Relaxed structures: I-4 Ni3P(110) on P-3m1 Ge2Sb2Te5(0001)

3 cells of Ni3P(110) on 5 of Ge2Sb2Te5(0001), with [001] along [11-20]; the film is strained by −1.7% and −2.1% in the plane and +2.2% along its normal. The learned potential PET-MAD placed the film on the substrate, for up to three pairs of terminations. DFT then relaxed up to 6 Å on each side of the interface, with the rest of the substrate held and the rest of the film rigid, and the same atoms of each slab alone.

The interface (20 Ge, 72 Ni, 24 P, 20 Sb and 50 Te atoms), relaxed in r2SCAN+rVV10:
186
Lattice="4.2433 0 0 -2.1216 18.3739 0 0 0 60.48" pbc="T T F"
Te 2.125 1.227 7.757
Te 0.003 4.902 7.757
Te 2.125 8.577 7.757
Te 0.003 12.251 7.757
Te 2.125 15.926 7.757
Sb 0.006 0.004 9.463
Sb 2.127 3.679 9.463
Sb 0.006 7.353 9.463
Sb 2.127 11.028 9.463
Sb 0.006 14.703 9.463
Te 0.002 2.452 11.479
Te 2.124 6.127 11.479
Te 0.002 9.802 11.479
Te 2.124 13.476 11.479
Te 0.002 17.151 11.479
Ge 2.122 1.225 13.139
Ge 0 4.9 13.139
Ge 2.122 8.575 13.139
Ge 0 12.249 13.139
Ge 2.122 15.924 13.139
Te 0 0 14.858
Te 2.122 3.675 14.858
Te 0 7.349 14.858
Te 2.122 11.024 14.858
Te 0 14.699 14.858
Ge 0 2.45 16.576
Ge 2.122 6.125 16.576
Ge 0 9.799 16.576
Ge 2.122 13.474 16.576
Ge 0 17.149 16.576
Te 2.122 1.225 18.236
Te 0 4.9 18.236
Te 2.122 8.575 18.236
Te 0 12.249 18.236
Te 2.122 15.924 18.236
Sb 0 0 20.265
Sb 2.122 3.675 20.265
Sb 0 7.349 20.265
Sb 2.122 11.024 20.265
Sb 0 14.699 20.265
Te 0 2.45 21.968
Te 2.122 6.125 21.968
Te 0 9.799 21.968
Te 2.122 13.474 21.968
Te 0 17.149 21.968
Te 2.122 1.225 25.078
Te 0 4.9 25.078
Te 2.122 8.575 25.078
Te 0 12.249 25.078
Te 2.122 15.924 25.078
Sb 0 0 26.78
Sb 2.122 3.675 26.78
Sb 0 7.349 26.78
Sb 2.122 11.024 26.78
Sb 0 14.699 26.78
Te 0 2.45 28.81
Te 2.122 6.125 28.81
Te 0 9.799 28.81
Te 2.122 13.474 28.81
Te 0 17.149 28.81
Ge 2.122 1.225 30.469
Ge 0 4.9 30.469
Ge 2.122 8.575 30.469
Ge 0 12.249 30.469
Ge 2.122 15.924 30.469
Te 0 0 32.188
Te 2.122 3.675 32.188
Te 0 7.349 32.188
Te 2.122 11.024 32.188
Te 0 14.699 32.188
Ge 0 2.45 33.907
Ge 2.122 6.125 33.907
Ge 0 9.799 33.907
Ge 2.122 13.474 33.907
Ge 0 17.149 33.907
Te 2.207 1.243 35.532
Te -0.089 4.855 35.643
Te 1.996 8.59 35.608
Te -0.023 12.17 35.566
Te 2.254 15.892 35.574
Sb 0.012 0.026 37.462
Sb 1.981 3.589 37.643
Sb -0.165 7.349 37.553
Sb 0.148 14.647 37.634
Sb 2.132 11.176 37.678
Te 0.185 17.112 39.122
Te -0.004 9.768 39.335
Te 1.797 6.117 39.358
Te -0.229 2.294 39.456
Te 2.521 13.657 39.687
Ni -1.079 10.823 41.538
Ni 0.94 16.997 41.523
Ni 1.1 4.759 41.603
Ni -0.107 13.215 41.621
Ni -0.05 1.021 41.664
Ni 2.081 7.065 41.678
Ni 0.939 9.306 41.81
Ni -1.258 15.397 41.829
Ni 3.154 3.197 41.859
P 1.062 11.475 41.994
P -1.163 17.572 41.985
P 3.261 5.334 42.064
P 3.066 8.813 42.44
P 1.064 2.717 42.459
P 0.886 14.979 42.455
Ni 2.143 0.851 42.842
Ni 0.044 7.048 42.893
Ni 2.086 13.166 42.881
Ni 2.087 10.519 43.734
Ni -0.067 16.646 43.731
Ni 0.033 4.388 43.794
Ni 2.093 5.642 43.912
Ni -0.088 11.765 43.86
Ni 2.008 17.886 43.878
Ni -0.016 1.839 44.222
Ni 2.069 7.966 44.245
Ni -0.031 9.204 44.325
Ni -0.086 14.083 44.255
Ni 2.063 15.314 44.341
Ni 2.148 3.046 44.356
Ni 2.143 0.461 45.224
Ni 2.134 12.716 45.236
Ni 0.045 6.599 45.254
P 3.112 4.757 45.593
P 0.946 10.886 45.56
P -1.185 17.007 45.563
P 1.124 2.117 46.134
P 3.229 8.258 46.127
P 1.093 14.375 46.137
Ni 0.974 4.343 46.192
Ni -1.196 10.477 46.176
Ni 0.917 16.603 46.175
Ni 1.104 8.837 46.54
Ni -1.027 14.96 46.547
Ni 4.198 0.348 46.565
Ni 3.253 2.702 46.558
Ni 2.093 6.479 46.573
Ni -0.051 12.597 46.564
Ni 2.072 0.975 47.94
Ni 3.235 4.724 47.912
Ni -0.049 7.099 47.94
Ni 1.113 10.849 47.912
Ni 2.072 13.224 47.94
Ni -1.009 16.973 47.912
Ni 0.942 3.098 48.275
P 1.106 5.321 48.327
Ni 3.063 9.223 48.275
P -1.016 11.445 48.327
Ni 0.942 15.347 48.275
P 1.106 17.57 48.327
P 3.07 2.694 48.892
P 0.948 8.819 48.892
P -1.174 14.943 48.892
Ni 0.026 0.854 49.226
Ni 2.148 6.978 49.226
Ni 0.026 13.103 49.226
Ni 2.089 4.402 50.109
Ni -0.033 10.526 50.109
Ni 2.089 16.651 50.109
Ni -0.044 5.612 50.229
Ni 2.078 11.737 50.229
Ni -0.044 17.861 50.229
Ni 2.098 1.826 50.606
Ni 0.004 3.055 50.634
Ni -0.024 7.95 50.606
Ni 2.126 9.18 50.634
Ni 2.098 14.075 50.606
Ni 0.004 15.304 50.634
Ni 0.029 0.528 51.602
Ni 2.151 6.652 51.602
Ni 0.029 12.777 51.602
P 1.022 4.827 52.061
P -1.1 10.952 52.061
P 1.022 17.076 52.061
Ni 3.123 4.311 52.435
Ni 1.002 10.435 52.435
Ni -1.12 16.56 52.435
P 3.233 2.166 52.603
P 1.112 8.29 52.603
P -1.01 14.415 52.603
Ni 2.061 0.419 52.708
Ni -0.061 6.544 52.708
Ni 2.061 12.669 52.708
Ni 1.095 2.785 52.775
Ni -1.027 8.909 52.775
Ni 1.095 15.034 52.775

The strained slab of I-4 Ni3P(110) alone (72 Ni and 24 P atoms), relaxed in r2SCAN+rVV10:
96
Lattice="4.2433 0 0 -2.1216 18.3739 0 0 0 25.6" pbc="T T F"
Ni 1.077 4.649 7.238
Ni -1.045 10.774 7.238
Ni 1.077 16.898 7.238
Ni -0.067 0.906 7.295
Ni 2.055 7.031 7.294
Ni -0.067 13.155 7.294
P 3.222 5.284 7.378
P 1.1 11.409 7.377
P -1.021 17.534 7.379
Ni 3.124 3.148 7.594
Ni 1.002 9.273 7.594
Ni -1.119 15.397 7.594
P 1.027 2.609 7.936
P 3.148 8.733 7.937
P 1.027 14.857 7.936
Ni 2.155 0.789 8.397
Ni 0.033 6.914 8.397
Ni 2.155 13.038 8.397
Ni 0.001 4.39 9.38
Ni 2.094 5.603 9.388
Ni 2.122 10.515 9.38
Ni -0.027 11.727 9.388
Ni 0.001 16.64 9.38
Ni 2.094 17.852 9.389
Ni -0.043 1.819 9.776
Ni 2.079 7.943 9.776
Ni -0.043 14.068 9.776
Ni 2.094 3.05 9.896
Ni -0.027 9.174 9.897
Ni 2.094 15.299 9.896
Ni 2.161 0.473 10.783
Ni 0.04 6.598 10.783
Ni 2.161 12.722 10.783
P 3.076 4.768 11.129
P 0.954 10.893 11.129
P -1.168 17.017 11.129
P 1.109 2.124 11.676
Ni 0.945 4.351 11.749
P 3.231 8.249 11.676
Ni -1.177 10.476 11.749
P 1.109 14.373 11.676
Ni 0.946 16.6 11.749
Ni -0.035 0.35 12.128
Ni 3.238 2.702 12.101
Ni 2.086 6.475 12.128
Ni 1.116 8.827 12.101
Ni -0.035 12.6 12.128
Ni -1.005 14.952 12.101
Ni 2.075 0.968 13.493
Ni 3.237 4.717 13.465
Ni -0.047 7.093 13.493
Ni 1.116 10.842 13.465
Ni 2.075 13.217 13.493
Ni -1.006 16.966 13.465
Ni 0.944 3.091 13.828
Ni 3.066 9.216 13.828
Ni 0.944 15.341 13.828
P 1.109 5.314 13.88
P -1.013 11.438 13.88
P 1.109 17.563 13.88
P 3.072 2.687 14.445
P 0.951 8.812 14.445
P -1.171 14.937 14.445
Ni 0.029 0.847 14.779
Ni 2.151 6.971 14.779
Ni 0.029 13.096 14.779
Ni 2.092 4.395 15.662
Ni -0.03 10.52 15.662
Ni 2.092 16.644 15.662
Ni -0.041 5.605 15.782
Ni 2.081 11.73 15.782
Ni -0.041 17.855 15.782
Ni 2.101 1.819 16.16
Ni 0.007 3.048 16.188
Ni -0.021 7.944 16.16
Ni 2.129 9.173 16.188
Ni 2.101 14.068 16.16
Ni 0.007 15.297 16.188
Ni 0.032 0.521 17.156
Ni 2.154 6.646 17.156
Ni 0.032 12.77 17.156
P 1.025 4.82 17.614
P -1.097 10.945 17.614
P 1.025 17.07 17.614
Ni 3.126 4.304 17.989
Ni 1.004 10.428 17.989
Ni -1.117 16.553 17.989
P 3.236 2.159 18.157
P 1.115 8.284 18.157
P -1.007 14.408 18.157
Ni 2.063 0.413 18.262
Ni 1.098 2.778 18.329
Ni -0.058 6.537 18.262
Ni -1.024 8.903 18.329
Ni 2.063 12.662 18.262
Ni 1.098 15.027 18.329
